Relaxed structures from a DFT study of the gas-phase reaction HF + Si(NH2)3 → H + SiF(NH2)3; second reactant: a molecular model of a K centre, surface modeled: silicon nitride

They can include metastable forms and fragments. Learned potentials proposed many of the starting structures.

The reactants' complex (1 F, 7 H, 3 N and 1 Si atoms, doublet), relaxed in ωB97X-D3(BJ):
12
pbc="F F F"
F -2.277 1.032 -1.104
H -1.302 1.012 -1.119
N -0.919 -1.167 0.458
H -1.063 -2.069 0.881
H -1.751 -0.797 0.016
Si 0.626 -0.626 -0.034
N 1.486 -0.055 1.343
H 2.491 -0.092 1.398
H 1.05 -0.11 2.252
N 0.321 0.739 -1.129
H 0.518 0.556 -2.107
H 0.821 1.578 -0.854
